Relaxed structures: Fm-3m PtSn2(110) on I-42m Cu2CdGeTe4(001)

4 cells of PtSn2(110) on 3 of Cu2CdGeTe4(001), with [1-10] along [110]; the film is strained by +1.1% and −4.7% in the plane and +2.7% along its normal. The learned potential PET-MAD placed the film on the substrate, for up to three pairs of terminations. DFT then relaxed up to 6 Å on each side of the interface, with the rest of the substrate held and the rest of the film rigid, and the same atoms of each slab alone.

The strained slab of Fm-3m PtSn2(110) alone (24 Pt and 48 Sn atoms), relaxed in r2SCAN+rVV10:
72
Lattice="6.1527 6.1527 0 -12.3054 6.1527 0 0 0 25.6" pbc="T T F"
Sn -0.502 0.411 6.871
Sn -2.713 2.606 6.871
Sn 2.574 3.487 6.871
Sn -5.117 5.025 6.871
Sn 0.363 5.683 6.871
Sn -7.327 7.221 6.871
Sn -2.04 8.101 6.871
Sn -4.251 10.297 6.871
Pt -2.376 5.353 7.214
Pt -10.067 6.891 7.214
Pt 0.7 8.43 7.214
Pt -6.99 9.968 7.214
Sn 1.089 1.894 9.289
Sn -6.601 3.433 9.289
Sn -1.228 4.197 9.289
Sn 4.166 4.971 9.289
Sn -8.918 5.736 9.289
Sn -3.525 6.509 9.289
Sn 1.849 7.274 9.289
Sn -5.842 8.812 9.289
Pt -1.608 1.508 9.395
Pt 1.469 4.584 9.395
Pt -6.222 6.122 9.395
Pt -3.146 9.199 9.395
Sn -0.489 0.388 11.628
Sn -2.727 2.627 11.629
Sn 2.588 3.464 11.628
Sn -5.103 5.003 11.628
Pt -2.376 5.352 11.629
Sn 0.35 5.703 11.629
Pt -10.067 6.89 11.629
Sn -7.341 7.241 11.629
Sn -2.027 8.079 11.628
Pt 0.7 8.428 11.629
Pt -6.991 9.966 11.629
Sn -4.265 10.318 11.629
Pt -1.607 1.506 13.973
Sn 1.119 1.858 13.972
Sn -6.572 3.396 13.972
Sn -1.258 4.234 13.971
Pt 1.469 4.583 13.973
Sn 4.195 4.934 13.972
Sn -8.949 5.772 13.971
Pt -6.222 6.121 13.973
Sn -3.496 6.472 13.972
Sn 1.819 7.31 13.971
Sn -5.872 8.848 13.971
Pt -3.146 9.197 13.973
Pt -2.375 5.353 16.224
Pt -10.066 6.891 16.224
Pt 0.701 8.429 16.224
Pt -6.99 9.967 16.224
Sn -0.466 0.367 16.319
Sn -2.747 2.649 16.319
Sn 2.61 3.444 16.319
Sn -5.08 4.982 16.319
Sn 0.33 5.725 16.319
Sn -7.361 7.263 16.319
Sn -2.004 8.058 16.319
Sn -4.285 10.339 16.319
Pt -1.607 1.507 18.437
Pt 1.47 4.583 18.437
Pt -6.221 6.122 18.437
Pt -3.145 9.198 18.437
Sn 1.137 1.84 18.73
Sn -6.554 3.378 18.73
Sn -1.276 4.253 18.721
Sn 4.213 4.916 18.73
Sn -8.967 5.791 18.721
Sn -3.478 6.454 18.73
Sn 1.8 7.329 18.721
Sn -5.891 8.867 18.721
